Relaxed surfaces of Zr6RuO (P-1)

Miller indices refer to the conventional cell with roughly a = 5.1 Å, b = 5.7 Å, c = 5.9 Å, alpha = 82.0°, beta = 66.4°, gamma = 89.7°. A slab's termination, or an adsorbate's site, needn't be the most stable one. Unless it was free, the lattice is the bulk crystal's, which may come from another functional.

A (1-12) slab (4 O, 4 Ru and 24 Zr atoms), relaxed in r2SCAN:
32
Lattice="7.6679 0 0 3.0825 8.2436 0 0 0 22.5921" pbc="T T F"
O 4.881 1.238 7.494
Zr 4.763 3.47 7.487
Zr 7.122 1.7 7.599
Zr 8.287 7.297 7.567
Zr 3.742 6.541 7.802
Zr 2.675 1.002 7.911
Zr 9.217 4.172 7.886
Ru 6.595 5.303 8.045
Zr 0.354 0.522 10.008
Zr 4.974 1.238 10.007
Zr 6.005 6.979 9.957
Ru 2.152 2.441 10.056
Zr 6.964 3.639 10.126
Zr 3.942 4.391 10.076
O 3.708 6.585 10.066
Zr 9.122 6.245 10.207
Zr 1.613 4.002 12.385
O 7.027 3.662 12.526
Zr 6.793 5.856 12.517
Zr 3.771 6.608 12.466
Ru 8.583 7.806 12.536
Zr 2.679 0.766 12.585
Zr 7.299 1.482 12.584
Zr 4.731 3.268 12.636
Ru 4.14 4.944 14.547
Zr 4.978 1.002 14.682
Zr 9.186 6.076 14.706
Zr 6.994 3.706 14.79
Zr 0.531 0.303 14.993
Zr 2.448 2.95 15.025
O 2.772 0.765 15.098
Zr 5.972 6.777 15.105

A (1-12) slab with H added as an adsorbate (1 H, 4 O, 4 Ru and 24 Zr atoms), relaxed in r2SCAN with the first 16 atoms held:
33
Lattice="7.6679 0 0 3.0825 8.2436 0 0 0 22.5921" pbc="T T F"
O 4.881 1.238 6.244
Zr 4.763 3.47 6.237
Zr 7.122 1.7 6.349
Zr 8.287 7.297 6.317
Zr 9.217 4.172 6.636
Zr 3.742 6.541 6.552
Zr 2.675 1.002 6.661
Ru 6.595 5.303 6.795
Zr 6.005 6.979 8.707
Zr 0.354 0.522 8.758
Zr 4.974 1.238 8.757
Ru 2.152 2.441 8.806
Zr 3.942 4.391 8.826
O 3.708 6.585 8.816
Zr 6.964 3.639 8.876
Zr 9.122 6.245 8.957
Zr 1.613 3.996 11.141
Zr 3.776 6.597 11.225
Zr 2.669 0.764 11.341
Zr 7.286 1.483 11.338
O 7.021 3.662 11.291
Zr 6.793 5.853 11.279
Ru 8.593 7.79 11.281
Zr 4.725 3.263 11.373
Ru 4.172 4.907 13.285
Zr 4.98 0.988 13.422
Zr 9.186 6.051 13.484
Zr 7.016 3.725 13.559
Zr 0.52 0.319 13.741
O 2.78 0.797 13.826
Zr 2.38 2.952 13.827
Zr 5.941 6.79 13.839
H 8.664 4.339 14.664

A (1-12) slab with H added as an adsorbate (1 H, 4 O, 4 Ru and 24 Zr atoms), relaxed in r2SCAN with the first 16 atoms held:
33
Lattice="7.6679 0 0 3.0825 8.2436 0 0 0 22.5921" pbc="T T F"
O 4.881 1.238 6.244
Zr 4.763 3.47 6.237
Zr 7.122 1.7 6.349
Zr 8.287 7.297 6.317
Zr 9.217 4.172 6.636
Zr 3.742 6.541 6.552
Zr 2.675 1.002 6.661
Ru 6.595 5.303 6.795
Zr 6.005 6.979 8.707
Zr 0.354 0.522 8.758
Zr 4.974 1.238 8.757
Ru 2.152 2.441 8.806
Zr 3.942 4.391 8.826
O 3.708 6.585 8.816
Zr 6.964 3.639 8.876
Zr 9.122 6.245 8.957
Zr 1.62 4.013 11.147
Zr 3.766 6.601 11.219
Zr 2.674 0.773 11.321
Zr 7.305 1.489 11.322
O 7.028 3.668 11.269
Zr 6.791 5.863 11.275
Ru 8.591 7.805 11.271
Zr 4.723 3.271 11.375
Zr 4.991 1.018 13.398
Ru 4.108 4.879 13.366
Zr 6.994 3.722 13.531
Zr 9.189 6.067 13.457
Zr 0.498 0.32 13.733
O 2.79 0.767 13.823
Zr 2.429 2.939 13.768
Zr 5.937 6.825 13.852
H 5.387 4.894 14.614

A (1-12) slab with OH added as an adsorbate (1 H, 5 O, 4 Ru and 24 Zr atoms), relaxed in r2SCAN with the first 16 atoms held:
34
Lattice="7.6679 0 0 3.0825 8.2436 0 0 0 22.5921" pbc="T T F"
O 4.881 1.238 6.244
Zr 4.763 3.47 6.237
Zr 7.122 1.7 6.349
Zr 8.287 7.297 6.317
Zr 9.217 4.172 6.636
Zr 3.742 6.541 6.552
Zr 2.675 1.002 6.661
Ru 6.595 5.303 6.795
Zr 6.005 6.979 8.707
Zr 0.354 0.522 8.758
Zr 4.974 1.238 8.757
Ru 2.152 2.441 8.806
Zr 3.942 4.391 8.826
O 3.708 6.585 8.816
Zr 6.964 3.639 8.876
Zr 9.122 6.245 8.957
Zr 1.615 3.989 11.173
Zr 3.778 6.597 11.22
Zr 2.662 0.77 11.336
Zr 7.284 1.487 11.338
O 7.019 3.667 11.301
Zr 6.791 5.857 11.299
Ru 8.592 7.798 11.271
Zr 4.73 3.248 11.353
Ru 4.217 4.856 13.273
Zr 4.979 0.991 13.416
Zr 9.181 6.073 13.483
Zr 6.942 3.742 13.569
Zr 0.497 0.316 13.729
O 2.785 0.824 13.793
Zr 5.868 6.828 13.797
Zr 2.34 2.947 13.868
O 8.637 4.347 14.935
H 8.562 4.517 15.881

A (1-12) slab with OH added as an adsorbate (1 H, 5 O, 4 Ru and 24 Zr atoms), relaxed in r2SCAN with the first 16 atoms held:
34
Lattice="7.6679 0 0 3.0825 8.2436 0 0 0 22.5921" pbc="T T F"
O 4.881 1.238 6.244
Zr 4.763 3.47 6.237
Zr 7.122 1.7 6.349
Zr 8.287 7.297 6.317
Zr 9.217 4.172 6.636
Zr 3.742 6.541 6.552
Zr 2.675 1.002 6.661
Ru 6.595 5.303 6.795
Zr 6.005 6.979 8.707
Zr 0.354 0.522 8.758
Zr 4.974 1.238 8.757
Ru 2.152 2.441 8.806
Zr 3.942 4.391 8.826
O 3.708 6.585 8.816
Zr 6.964 3.639 8.876
Zr 9.122 6.245 8.957
Zr 1.622 4.001 11.152
Zr 3.732 6.615 11.203
Zr 2.69 0.741 11.336
Zr 7.288 1.462 11.297
O 7.04 3.647 11.312
Zr 6.76 5.837 11.3
Ru 8.572 7.782 11.268
Zr 4.733 3.272 11.427
Ru 3.953 5.088 13.262
Zr 5.007 0.943 13.422
Zr 9.137 6.078 13.533
Zr 7.106 3.605 13.563
Zr 2.515 2.891 13.725
Zr 0.498 0.3 13.755
O 2.749 0.674 13.798
Zr 6.089 6.756 13.959
O 7.39 5.296 14.981
H 7.542 5.164 15.923

A (102) slab (6 O, 6 Ru and 36 Zr atoms), relaxed in r2SCAN:
48
Lattice="5.7267 0 0 1.4487 18.8105 0 0 0 23.5425" pbc="T T F"
Ru 1.627 18.429 8.25
Zr 1.434 3.642 8.318
Zr 2.055 13.067 8.306
Zr 2.511 0.638 8.511
Zr 2.794 16.213 8.491
Zr 2.998 10.059 8.573
Zr 2.019 6.785 8.699
O 3.281 2.663 8.942
O 3.86 11.974 8.913
Zr 4.249 4.617 9.123
Zr 4.895 13.906 9.18
Zr 5.287 1.781 9.641
Zr 4.798 7.862 9.613
Zr 5.918 11.089 9.569
Zr 5.658 17.096 9.686
Ru 0.804 5.096 10.363
Ru 1.422 14.539 10.372
Zr 2.803 18.186 10.937
Zr 2.377 2.662 11.148
Zr 2.042 8.803 11.057
Zr 2.944 12.064 11.116
Zr 3.747 15.257 11.428
Zr 3.132 5.831 11.481
O 4.002 7.835 11.771
O 4.727 17.24 11.771
Zr 4.257 0.412 12.115
Zr 4.873 9.839 12.061
Zr 5.061 3.606 12.426
Zr 5.628 13.008 12.394
Zr 5.963 6.866 12.485
Zr 6.65 16.294 12.605
Ru 0.856 1.13 13.171
Ru 1.474 10.573 13.179
Zr 3.206 7.807 13.93
Zr 2.718 13.889 13.901
Zr 3.796 17.384 13.856
Zr 2.087 4.581 13.974
Zr 3.11 1.764 14.362
Zr 3.756 11.053 14.419
O 4.145 3.695 14.629
O 4.724 13.006 14.601
Zr 5.986 8.884 14.843
Zr 5.007 5.61 14.97
Zr 5.494 15.031 15.031
Zr 6.659 18.267 15.052
Zr 0.224 2.602 15.237
Zr 6.571 12.027 15.224
Ru 2.1 16.051 15.293

A (102) slab with H added as an adsorbate (1 H, 12 O, 12 Ru and 72 Zr atoms), relaxed in r2SCAN with the first 50 atoms held:
97
Lattice="11.4535 0 0 1.4487 18.8105 0 0 0 23.5425" pbc="T T F"
Ru 1.627 18.429 7
Ru 7.354 18.429 7
Zr 1.434 3.642 7.068
Zr 7.161 3.642 7.068
Zr 2.055 13.067 7.056
Zr 7.781 13.067 7.056
Zr 2.794 16.213 7.241
Zr 8.521 16.213 7.241
Zr 2.511 0.638 7.261
Zr 8.238 0.638 7.261
Zr 2.998 10.059 7.323
Zr 8.725 10.059 7.323
Zr 2.019 6.785 7.449
Zr 7.746 6.785 7.449
O 3.281 2.663 7.692
O 9.008 2.663 7.692
O 3.86 11.974 7.663
O 9.587 11.974 7.663
Zr 4.249 4.617 7.873
Zr 9.976 4.617 7.873
Zr 4.895 13.906 7.93
Zr 10.622 13.906 7.93
Zr 5.918 11.089 8.319
Zr 11.645 11.089 8.319
Zr 5.287 1.781 8.391
Zr 11.014 1.781 8.391
Zr 4.798 7.862 8.363
Zr 10.525 7.862 8.363
Zr 5.658 17.096 8.436
Zr 11.384 17.096 8.436
Ru 0.804 5.096 9.113
Ru 6.531 5.096 9.113
Ru 1.422 14.539 9.122
Ru 7.149 14.539 9.122
Zr 2.803 18.186 9.687
Zr 8.53 18.186 9.687
Zr 2.042 8.803 9.807
Zr 7.768 8.803 9.807
Zr 2.377 2.662 9.898
Zr 8.104 2.662 9.898
Zr 2.944 12.064 9.866
Zr 8.671 12.064 9.866
Zr 3.132 5.831 10.231
Zr 8.859 5.831 10.231
Zr 3.747 15.257 10.178
Zr 9.474 15.257 10.178
O 4.002 7.835 10.521
O 9.729 7.835 10.521
O 4.727 17.24 10.521
O 10.453 17.24 10.521
Zr 4.87 9.84 10.812
Zr 10.594 9.84 10.806
Zr 4.261 0.407 10.865
Zr 9.986 0.411 10.863
Zr 5.626 13.002 11.138
Zr 11.352 13.008 11.143
Zr 5.063 3.601 11.174
Zr 10.79 3.607 11.174
Zr 5.969 6.865 11.222
Zr 11.687 6.864 11.233
Zr 6.651 16.291 11.357
Zr 12.376 16.293 11.358
Ru 0.857 1.13 11.917
Ru 6.586 1.131 11.922
Ru 7.2 10.548 11.915
Ru 1.477 10.58 11.909
Zr 2.714 13.884 12.646
Zr 8.444 13.874 12.647
Zr 3.801 17.383 12.608
Zr 9.525 17.392 12.606
Zr 2.083 4.571 12.713
Zr 7.826 4.586 12.731
Zr 3.234 7.811 12.708
Zr 8.927 7.81 12.677
Zr 3.109 1.76 13.111
Zr 8.841 1.766 13.109
Zr 9.481 11.04 13.172
Zr 3.759 11.056 13.157
O 4.727 13.001 13.344
O 10.452 12.996 13.343
O 4.158 3.679 13.382
O 9.874 3.696 13.379
Zr 5.989 8.874 13.643
Zr 11.731 8.882 13.572
Zr 4.983 5.608 13.697
Zr 10.738 5.61 13.72
Zr 5.487 15.024 13.784
Zr 11.213 15.023 13.782
Zr 6.656 18.265 13.803
Zr 12.387 18.267 13.801
Zr 0.225 2.598 13.984
Zr 5.955 2.595 13.993
Zr 6.574 12.013 13.962
Zr 12.301 12.016 13.965
Ru 2.095 16.048 14.028
Ru 7.822 16.044 14.017
H 4.471 7.552 14.394

A (102) slab with H added as an adsorbate (1 H, 12 O, 12 Ru and 72 Zr atoms), relaxed in r2SCAN with the first 50 atoms held:
97
Lattice="11.4535 0 0 1.4487 18.8105 0 0 0 23.5425" pbc="T T F"
Ru 1.627 18.429 7
Ru 7.354 18.429 7
Zr 1.434 3.642 7.068
Zr 7.161 3.642 7.068
Zr 2.055 13.067 7.056
Zr 7.781 13.067 7.056
Zr 2.794 16.213 7.241
Zr 8.521 16.213 7.241
Zr 2.511 0.638 7.261
Zr 8.238 0.638 7.261
Zr 2.998 10.059 7.323
Zr 8.725 10.059 7.323
Zr 2.019 6.785 7.449
Zr 7.746 6.785 7.449
O 3.281 2.663 7.692
O 9.008 2.663 7.692
O 3.86 11.974 7.663
O 9.587 11.974 7.663
Zr 4.249 4.617 7.873
Zr 9.976 4.617 7.873
Zr 4.895 13.906 7.93
Zr 10.622 13.906 7.93
Zr 5.918 11.089 8.319
Zr 11.645 11.089 8.319
Zr 5.287 1.781 8.391
Zr 11.014 1.781 8.391
Zr 4.798 7.862 8.363
Zr 10.525 7.862 8.363
Zr 5.658 17.096 8.436
Zr 11.384 17.096 8.436
Ru 0.804 5.096 9.113
Ru 6.531 5.096 9.113
Ru 1.422 14.539 9.122
Ru 7.149 14.539 9.122
Zr 2.803 18.186 9.687
Zr 8.53 18.186 9.687
Zr 2.042 8.803 9.807
Zr 7.768 8.803 9.807
Zr 2.377 2.662 9.898
Zr 8.104 2.662 9.898
Zr 2.944 12.064 9.866
Zr 8.671 12.064 9.866
Zr 3.132 5.831 10.231
Zr 8.859 5.831 10.231
Zr 3.747 15.257 10.178
Zr 9.474 15.257 10.178
O 4.002 7.835 10.521
O 9.729 7.835 10.521
O 4.727 17.24 10.521
O 10.453 17.24 10.521
Zr 4.871 9.841 10.811
Zr 10.598 9.839 10.81
Zr 4.258 0.415 10.864
Zr 9.987 0.407 10.856
Zr 5.628 13.007 11.148
Zr 11.355 13.009 11.141
Zr 5.06 3.612 11.19
Zr 10.793 3.601 11.175
Zr 11.69 6.869 11.237
Zr 5.964 6.862 11.252
Zr 6.649 16.296 11.361
Zr 12.381 16.294 11.359
Ru 0.843 1.141 11.927
Ru 6.594 1.126 11.918
Ru 1.478 10.555 11.925
Ru 7.199 10.572 11.927
Zr 3.799 17.391 12.609
Zr 9.53 17.376 12.608
Zr 7.838 4.55 12.688
Zr 3.199 7.804 12.686
Zr 8.917 7.807 12.679
Zr 2.721 13.886 12.652
Zr 8.446 13.893 12.652
Zr 2.109 4.604 12.772
Zr 8.856 1.741 13.124
Zr 3.102 1.775 13.103
Zr 3.755 11.05 13.18
Zr 9.482 11.059 13.162
O 10.453 13.007 13.348
O 4.178 3.689 13.386
O 9.883 3.679 13.371
O 4.728 13.003 13.351
Zr 5.975 8.887 13.591
Zr 11.698 8.895 13.6
Zr 10.715 5.604 13.703
Zr 5.069 5.608 13.767
Zr 5.494 15.031 13.789
Zr 11.224 15.029 13.788
Zr 6.67 18.28 13.798
Zr 12.383 18.267 13.805
H 3.086 6.098 13.901
Zr 0.231 2.609 14.014
Zr 5.976 2.599 13.987
Zr 6.572 12.022 13.976
Zr 12.3 12.022 13.966
Ru 2.107 16.05 14.038
Ru 7.824 16.053 14.045

A (102) slab with OH added as an adsorbate (1 H, 13 O, 12 Ru and 72 Zr atoms), relaxed in r2SCAN with the first 50 atoms held:
98
Lattice="11.4535 0 0 1.4487 18.8105 0 0 0 23.5425" pbc="T T F"
Ru 1.627 18.429 7
Ru 7.354 18.429 7
Zr 1.434 3.642 7.068
Zr 7.161 3.642 7.068
Zr 2.055 13.067 7.056
Zr 7.781 13.067 7.056
Zr 2.794 16.213 7.241
Zr 8.521 16.213 7.241
Zr 2.511 0.638 7.261
Zr 8.238 0.638 7.261
Zr 2.998 10.059 7.323
Zr 8.725 10.059 7.323
Zr 2.019 6.785 7.449
Zr 7.746 6.785 7.449
O 3.281 2.663 7.692
O 9.008 2.663 7.692
O 3.86 11.974 7.663
O 9.587 11.974 7.663
Zr 4.249 4.617 7.873
Zr 9.976 4.617 7.873
Zr 4.895 13.906 7.93
Zr 10.622 13.906 7.93
Zr 5.918 11.089 8.319
Zr 11.645 11.089 8.319
Zr 5.287 1.781 8.391
Zr 11.014 1.781 8.391
Zr 4.798 7.862 8.363
Zr 10.525 7.862 8.363
Zr 5.658 17.096 8.436
Zr 11.384 17.096 8.436
Ru 0.804 5.096 9.113
Ru 6.531 5.096 9.113
Ru 1.422 14.539 9.122
Ru 7.149 14.539 9.122
Zr 2.803 18.186 9.687
Zr 8.53 18.186 9.687
Zr 2.042 8.803 9.807
Zr 7.768 8.803 9.807
Zr 2.377 2.662 9.898
Zr 8.104 2.662 9.898
Zr 2.944 12.064 9.866
Zr 8.671 12.064 9.866
Zr 3.132 5.831 10.231
Zr 8.859 5.831 10.231
Zr 3.747 15.257 10.178
Zr 9.474 15.257 10.178
O 4.002 7.835 10.521
O 9.729 7.835 10.521
O 4.727 17.24 10.521
O 10.453 17.24 10.521
Zr 4.873 9.836 10.818
Zr 10.59 9.843 10.803
Zr 4.262 0.406 10.865
Zr 9.986 0.41 10.863
Zr 5.627 13.005 11.137
Zr 11.352 13.007 11.143
Zr 5.061 3.596 11.175
Zr 10.789 3.606 11.172
Zr 5.965 6.859 11.248
Zr 11.689 6.863 11.223
Zr 6.652 16.29 11.357
Zr 12.377 16.292 11.358
Ru 0.854 1.132 11.915
Ru 6.591 1.125 11.919
Ru 1.481 10.582 11.897
Ru 7.206 10.571 11.897
Zr 2.714 13.886 12.644
Zr 8.447 13.872 12.647
Zr 3.801 17.383 12.607
Zr 9.526 17.395 12.606
Zr 2.081 4.566 12.699
Zr 7.833 4.586 12.737
Zr 3.227 7.805 12.715
Zr 8.945 7.804 12.678
Zr 3.105 1.751 13.115
Zr 8.844 1.767 13.107
Zr 3.763 11.072 13.138
Zr 9.476 11.04 13.173
O 4.732 13.011 13.338
O 10.455 12.992 13.344
O 4.164 3.659 13.356
O 9.878 3.698 13.381
Zr 11.75 8.875 13.556
Zr 4.942 5.596 13.727
Zr 10.755 5.612 13.718
Zr 6.007 8.894 13.662
Zr 5.485 15.031 13.787
Zr 11.215 15.018 13.782
Zr 6.657 18.265 13.805
Zr 12.388 18.268 13.8
Zr 0.226 2.599 13.986
Zr 5.959 2.592 13.991
Zr 6.573 12.02 13.963
Zr 12.309 12.005 13.959
Ru 2.096 16.049 14.027
Ru 7.822 16.045 14.01
O 4.619 7.526 14.721
H 4.143 7.742 15.53

A (102) slab with OH added as an adsorbate (1 H, 13 O, 12 Ru and 72 Zr atoms), relaxed in r2SCAN with the first 50 atoms held:
98
Lattice="11.4535 0 0 1.4487 18.8105 0 0 0 23.5425" pbc="T T F"
Ru 1.627 18.429 7
Ru 7.354 18.429 7
Zr 1.434 3.642 7.068
Zr 7.161 3.642 7.068
Zr 2.055 13.067 7.056
Zr 7.781 13.067 7.056
Zr 2.794 16.213 7.241
Zr 8.521 16.213 7.241
Zr 2.511 0.638 7.261
Zr 8.238 0.638 7.261
Zr 2.998 10.059 7.323
Zr 8.725 10.059 7.323
Zr 2.019 6.785 7.449
Zr 7.746 6.785 7.449
O 3.281 2.663 7.692
O 9.008 2.663 7.692
O 3.86 11.974 7.663
O 9.587 11.974 7.663
Zr 4.249 4.617 7.873
Zr 9.976 4.617 7.873
Zr 4.895 13.906 7.93
Zr 10.622 13.906 7.93
Zr 5.918 11.089 8.319
Zr 11.645 11.089 8.319
Zr 5.287 1.781 8.391
Zr 11.014 1.781 8.391
Zr 4.798 7.862 8.363
Zr 10.525 7.862 8.363
Zr 5.658 17.096 8.436
Zr 11.384 17.096 8.436
Ru 0.804 5.096 9.113
Ru 6.531 5.096 9.113
Ru 1.422 14.539 9.122
Ru 7.149 14.539 9.122
Zr 2.803 18.186 9.687
Zr 8.53 18.186 9.687
Zr 2.042 8.803 9.807
Zr 7.768 8.803 9.807
Zr 2.377 2.662 9.898
Zr 8.104 2.662 9.898
Zr 2.944 12.064 9.866
Zr 8.671 12.064 9.866
Zr 3.132 5.831 10.231
Zr 8.859 5.831 10.231
Zr 3.747 15.257 10.178
Zr 9.474 15.257 10.178
O 4.002 7.835 10.521
O 9.729 7.835 10.521
O 4.727 17.24 10.521
O 10.453 17.24 10.521
Zr 4.878 9.833 10.828
Zr 10.595 9.84 10.8
Zr 4.268 0.412 10.87
Zr 9.999 0.407 10.868
Zr 5.618 12.981 11.148
Zr 11.343 13.004 11.141
Zr 5.059 3.62 11.195
Zr 10.805 3.611 11.169
Zr 5.964 6.868 11.249
Zr 11.695 6.878 11.228
Zr 6.647 16.286 11.36
Zr 12.378 16.286 11.36
Ru 6.593 1.146 11.925
Ru 0.87 1.151 11.92
Ru 7.194 10.523 11.933
Ru 1.459 10.575 11.917
Zr 3.151 7.778 12.641
Zr 2.711 13.85 12.644
Zr 8.429 13.854 12.642
Zr 3.81 17.404 12.605
Zr 9.53 17.406 12.603
Zr 2.127 4.582 12.749
Zr 7.857 4.561 12.688
Zr 8.91 7.834 12.659
Zr 3.128 1.773 13.127
Zr 8.856 1.767 13.117
Zr 3.734 11.019 13.172
Zr 9.462 11.048 13.152
O 4.71 12.976 13.347
O 10.438 12.999 13.343
O 4.162 3.708 13.419
O 9.891 3.703 13.374
Zr 11.69 8.899 13.592
Zr 10.747 5.628 13.701
Zr 5.062 5.66 13.846
Zr 5.913 8.787 13.758
Zr 5.463 15.013 13.783
Zr 11.186 15.026 13.784
Zr 6.662 18.275 13.801
Zr 12.394 18.279 13.798
Zr 0.237 2.614 13.991
Zr 5.966 2.628 13.979
Zr 6.548 11.994 13.969
Zr 12.281 12.023 13.973
Ru 2.081 16.042 13.968
Ru 7.805 16.037 13.969
O 5.723 7.188 15.218
H 6.474 6.966 15.781
